Relaxed surfaces of Al3NiSi2O10 (P-1)

Miller indices refer to the conventional cell with roughly a = 7.2 Å, b = 7.9 Å, c = 5.6 Å, alpha = 90.0°, beta = 101.1°, gamma = 106.0°. A slab's termination, or an adsorbate's site, needn't be the most stable one. Unless it was free, the lattice is the bulk crystal's, which may come from another functional.

A (100) slab with H added as an adsorbate (24 Al, 1 H, 8 Ni, 80 O and 16 Si atoms, net moment 1 μB), relaxed in r2SCAN with the first 36 atoms held:
129
Lattice="9.6086 0 0 3.0515 9.1264 0 0 0 26.1265" pbc="T T F"
O 0.379 1.104 5.832
O 8.452 3.459 5.78
O 6.71 5.668 5.83
O 5.173 8.023 5.781
O 4.906 0.894 5.917
O 3.792 3.571 5.913
O 11.236 5.457 5.916
O 10.122 8.134 5.914
Ni 8.538 0.066 5.992
Ni 5.26 4.629 5.989
Al 9.823 4.437 6.166
Al 6.544 9 6.167
O 7.459 1.22 6.907
O 6.008 3.235 6.897
O 4.183 5.782 6.91
O 2.729 7.795 6.894
O 2.754 1.245 7.027
Si 7.589 2.847 6.977
O 1.27 3.3 7.038
O 9.084 5.809 7.026
Si 4.31 7.41 6.977
O 7.6 7.863 7.039
Si 1.198 1.681 7.079
Al 4.387 2.254 7.078
Al 2.742 4.545 7.096
Si 7.528 6.244 7.078
Al 10.717 6.818 7.078
Al 9.072 9.108 7.097
O 5.033 1.017 8.417
O 8.236 3.317 8.426
O 3.723 3.501 8.383
O 11.363 5.58 8.417
O 4.958 7.881 8.426
O 10.055 8.065 8.384
O 0.521 1.176 8.48
O 6.852 5.741 8.479
Al 9.171 2.235 9.632
Al 5.893 6.799 9.635
Si 4.325 0.534 9.814
O 7.69 1.051 9.792
O 5.976 3.521 9.847
Si 4.414 3.985 9.786
Al 7.521 4.528 9.803
Si 10.655 5.097 9.814
O 4.412 5.616 9.795
O 12.306 8.082 9.85
Si 10.744 8.548 9.788
Al 4.242 9.092 9.803
O 10.665 3.465 9.894
O 7.387 8.028 9.902
O 2.758 0.996 9.952
O 9.088 5.559 9.956
O 0.495 1.3 10.999
O 8.247 3.147 10.994
O 3.563 3.353 11.026
O 6.827 5.866 11.006
O 4.969 7.711 10.999
O 9.893 7.915 11.03
O 5.16 1.178 11.078
Ni 6.726 2.142 11.06
Al 2.026 2.383 11.105
O 11.49 5.74 11.08
Ni 3.447 6.706 11.063
Al 8.358 6.945 11.111
Al 9.155 2.086 12.515
O 6.023 3.302 12.544
Al 5.878 6.655 12.521
O 7.617 1.121 12.596
O 2.936 1.329 12.619
Ni 4.459 2.334 12.561
O 1.077 3.173 12.619
O 4.341 5.688 12.601
O 9.264 5.893 12.63
Ni 10.788 6.898 12.567
O 7.406 7.739 12.642
O 2.746 7.86 12.554
O 0.519 1.007 13.725
O 8.425 3.48 13.664
O 6.849 5.576 13.739
O 5.149 8.039 13.684
Si 6.772 0.491 13.846
O 5.208 0.951 13.771
O 3.493 3.422 13.827
Si 6.857 3.94 13.814
Al 9.992 4.504 13.815
Si 3.486 5.052 13.837
O 1.924 5.519 13.778
O 9.82 7.985 13.833
Si 3.577 8.502 13.826
Al 6.711 9.084 13.818
Al 2.01 2.237 13.983
Al 8.346 6.805 13.996
O 10.678 3.304 15.138
O 7.474 0.975 15.236
O 2.939 1.152 15.18
O 6.145 3.455 15.205
O 4.165 5.531 15.248
O 9.271 5.711 15.202
O 7.397 7.869 15.191
O 2.872 8.015 15.221
Si 9.992 2.789 16.529
O 8.445 3.245 16.545
Al 5.138 4.461 16.517
Si 6.661 7.317 16.519
O 9.943 1.175 16.561
Si 3.626 1.613 16.616
Al 6.788 2.172 16.562
O 6.622 5.714 16.563
Si 9.929 6.234 16.623
Al 3.492 6.779 16.554
O 5.143 7.792 16.602
Al 11.458 9.071 16.574
O 5.177 1.215 16.669
O 3.702 3.243 16.719
O 10.031 7.833 16.702
O 11.486 5.795 16.765
Al 7.684 4.556 17.402
Al 1.354 0.048 17.451
Ni 2.637 4.396 17.643
O 7.491 0.99 17.749
O 6.271 3.569 17.699
O 4.108 5.455 17.709
O 3.004 8.144 17.721
O 2.784 0.953 17.818
O 1.168 3.379 17.798
O 8.976 5.667 17.834
Ni 9.009 9.033 17.836
O 7.466 7.76 17.925
H 7.999 6.966 18.194

A (100) slab with H added as an adsorbate (24 Al, 1 H, 8 Ni, 80 O and 16 Si atoms, net moment 3 μB), relaxed in r2SCAN with the first 36 atoms held:
129
Lattice="9.6086 0 0 3.0515 9.1264 0 0 0 26.1265" pbc="T T F"
O 0.379 1.104 5.832
O 8.452 3.459 5.78
O 6.71 5.668 5.83
O 5.173 8.023 5.781
O 4.906 0.894 5.917
O 3.792 3.571 5.913
O 11.236 5.457 5.916
O 10.122 8.134 5.914
Ni 8.538 0.066 5.992
Ni 5.26 4.629 5.989
Al 9.823 4.437 6.166
Al 6.544 9 6.167
O 7.459 1.22 6.907
O 6.008 3.235 6.897
O 4.183 5.782 6.91
O 2.729 7.795 6.894
O 2.754 1.245 7.027
Si 7.589 2.847 6.977
O 1.27 3.3 7.038
O 9.084 5.809 7.026
Si 4.31 7.41 6.977
O 7.6 7.863 7.039
Si 1.198 1.681 7.079
Al 4.387 2.254 7.078
Al 2.742 4.545 7.096
Si 7.528 6.244 7.078
Al 10.717 6.818 7.078
Al 9.072 9.108 7.097
O 5.033 1.017 8.417
O 8.236 3.317 8.426
O 3.723 3.501 8.383
O 11.363 5.58 8.417
O 4.958 7.881 8.426
O 10.055 8.065 8.384
O 0.521 1.176 8.48
O 6.852 5.741 8.479
Al 9.174 2.236 9.633
Al 5.895 6.8 9.634
Si 4.325 0.532 9.814
O 7.691 1.052 9.792
O 5.975 3.521 9.844
Si 4.413 3.983 9.788
Al 7.521 4.528 9.802
Si 10.656 5.096 9.815
O 4.408 5.615 9.802
O 12.307 8.085 9.846
Si 10.746 8.548 9.787
Al 4.242 9.092 9.804
O 10.668 3.464 9.9
O 7.387 8.026 9.895
O 2.758 0.995 9.956
O 9.089 5.558 9.953
O 0.497 1.303 11.003
O 8.248 3.148 10.994
O 3.565 3.351 11.032
O 6.826 5.861 11.001
O 4.971 7.707 10.999
O 9.895 7.912 11.026
O 5.161 1.175 11.077
Ni 6.727 2.14 11.057
Al 2.028 2.382 11.117
O 11.492 5.736 11.082
Ni 3.45 6.701 11.065
Al 8.358 6.944 11.108
Al 9.161 2.093 12.517
O 6.027 3.296 12.537
Al 5.884 6.652 12.519
O 2.749 7.856 12.534
O 7.624 1.121 12.593
O 2.936 1.332 12.629
Ni 4.459 2.334 12.564
O 1.084 3.175 12.637
O 4.348 5.687 12.634
O 9.271 5.885 12.626
Ni 10.791 6.889 12.561
O 7.412 7.734 12.621
O 0.519 1.006 13.723
O 8.429 3.474 13.667
O 6.853 5.568 13.73
O 5.15 8.041 13.67
Si 6.77 0.485 13.829
O 5.21 0.953 13.768
O 3.499 3.421 13.843
Si 6.865 3.937 13.801
Al 9.999 4.503 13.844
O 1.935 5.516 13.789
O 9.828 7.981 13.822
Si 3.583 8.504 13.798
Al 6.716 9.074 13.819
Si 3.492 5.048 13.866
Al 2.012 2.24 14.007
Al 8.349 6.798 13.987
O 7.391 7.859 15.138
O 7.451 0.96 15.237
O 2.954 1.151 15.191
O 10.664 3.289 15.177
O 6.145 3.446 15.192
O 9.283 5.717 15.19
O 2.866 8.012 15.189
O 4.174 5.523 15.295
O 9.892 1.143 16.533
Al 6.795 2.204 16.542
O 8.401 3.21 16.542
Al 5.162 4.44 16.49
Al 3.477 6.791 16.512
Si 6.708 7.351 16.53
Al 11.483 9.051 16.521
Si 3.609 1.662 16.63
Si 9.959 2.767 16.569
O 6.627 5.73 16.574
Si 9.971 6.183 16.629
O 5.148 7.779 16.585
O 5.182 1.237 16.728
O 3.729 3.273 16.697
O 11.534 5.792 16.71
O 10.059 7.815 16.712
Al 1.368 0.052 17.412
Al 7.714 4.594 17.409
Ni 8.97 8.959 17.628
O 7.389 0.894 17.713
O 6.282 3.592 17.707
O 3.016 8.136 17.706
O 2.736 1.024 17.815
Ni 2.535 4.318 17.809
O 4.181 5.509 17.796
O 9.079 5.571 17.813
O 7.515 7.918 17.79
O 10.659 3.259 17.9
H 4.621 5.804 18.595

A (100) slab (24 Al, 8 Ni, 80 O and 16 Si atoms), relaxed in r2SCAN with the first 36 atoms held:
128
Lattice="9.6086 0 0 3.0515 9.1264 0 0 0 26.1265" pbc="T T F"
O 0.379 1.104 5.832
O 8.452 3.459 5.78
O 6.71 5.668 5.83
O 5.173 8.023 5.781
O 4.906 0.894 5.917
O 3.792 3.571 5.913
O 11.236 5.457 5.916
O 10.122 8.134 5.914
Ni 8.538 0.066 5.992
Ni 5.26 4.629 5.989
Al 9.823 4.437 6.166
Al 6.544 9 6.167
O 7.459 1.22 6.907
O 6.008 3.235 6.897
O 4.183 5.782 6.91
O 2.729 7.795 6.894
O 2.754 1.245 7.027
Si 7.589 2.847 6.977
O 1.27 3.3 7.038
O 9.084 5.809 7.026
Si 4.31 7.41 6.977
O 7.6 7.863 7.039
Si 1.198 1.681 7.079
Al 4.387 2.254 7.078
Al 2.742 4.545 7.096
Si 7.528 6.244 7.078
Al 10.717 6.818 7.078
Al 9.072 9.108 7.097
O 5.033 1.017 8.417
O 8.236 3.317 8.426
O 3.723 3.501 8.383
O 11.363 5.58 8.417
O 4.958 7.881 8.426
O 10.055 8.065 8.384
O 0.521 1.176 8.48
O 6.852 5.741 8.479
Al 9.172 2.236 9.633
Al 5.893 6.799 9.633
Si 4.325 0.533 9.815
O 7.69 1.052 9.794
O 5.976 3.52 9.847
Si 4.414 3.984 9.787
Al 7.521 4.529 9.803
Si 10.655 5.097 9.814
O 4.411 5.615 9.794
O 12.306 8.084 9.848
Si 10.744 8.548 9.788
Al 4.242 9.092 9.803
O 10.666 3.465 9.896
O 7.387 8.028 9.896
O 2.758 0.996 9.956
O 9.088 5.559 9.955
O 0.496 1.301 11.002
O 8.248 3.147 10.996
O 3.564 3.35 11.029
O 6.826 5.864 11.002
O 4.969 7.71 10.996
O 9.894 7.914 11.029
O 5.161 1.175 11.08
Ni 6.726 2.142 11.061
Al 2.026 2.383 11.109
O 11.491 5.739 11.079
Ni 3.448 6.705 11.061
Al 8.356 6.947 11.109
Al 9.159 2.091 12.517
O 6.025 3.298 12.547
Al 5.88 6.654 12.517
O 2.746 7.862 12.546
O 7.622 1.123 12.598
O 2.938 1.328 12.631
Ni 4.459 2.333 12.566
O 1.081 3.174 12.625
O 4.343 5.687 12.598
O 9.268 5.891 12.631
Ni 10.789 6.896 12.566
O 7.411 7.737 12.625
O 0.519 1.01 13.731
O 8.427 3.479 13.671
O 6.849 5.573 13.73
O 5.148 8.042 13.671
Si 6.771 0.49 13.84
O 5.209 0.955 13.779
O 3.495 3.423 13.833
Si 6.86 3.941 13.812
Al 9.994 4.509 13.823
Si 3.493 5.054 13.84
O 1.931 5.518 13.779
O 9.825 7.986 13.833
Si 3.582 8.504 13.812
Al 6.716 9.072 13.824
Al 2.013 2.239 13.993
Al 8.343 6.803 13.993
O 10.663 3.298 15.147
O 7.385 7.861 15.147
O 7.461 0.973 15.244
O 2.949 1.157 15.201
O 6.151 3.458 15.209
O 4.182 5.536 15.244
O 9.279 5.721 15.201
O 2.873 8.021 15.209
Al 6.798 2.22 16.549
Si 9.986 2.794 16.547
Al 5.163 4.494 16.53
Al 3.519 6.783 16.55
Si 6.708 7.357 16.548
Al 11.494 9.057 16.53
O 9.915 1.174 16.588
Si 3.596 1.628 16.65
O 8.431 3.23 16.599
O 6.636 5.738 16.588
Si 9.926 6.191 16.65
O 5.152 7.793 16.599
O 5.177 1.242 16.732
O 3.725 3.255 16.719
O 11.507 5.805 16.732
O 10.055 7.818 16.719
Al 1.362 0.038 17.46
Al 7.692 4.601 17.46
Ni 2.646 4.409 17.636
Ni 8.977 8.972 17.636
O 7.393 0.904 17.713
O 6.279 3.581 17.71
O 4.114 5.467 17.714
O 3 8.144 17.71
O 2.732 1.015 17.846
O 1.196 3.37 17.795
O 9.062 5.578 17.847
O 7.527 7.933 17.795
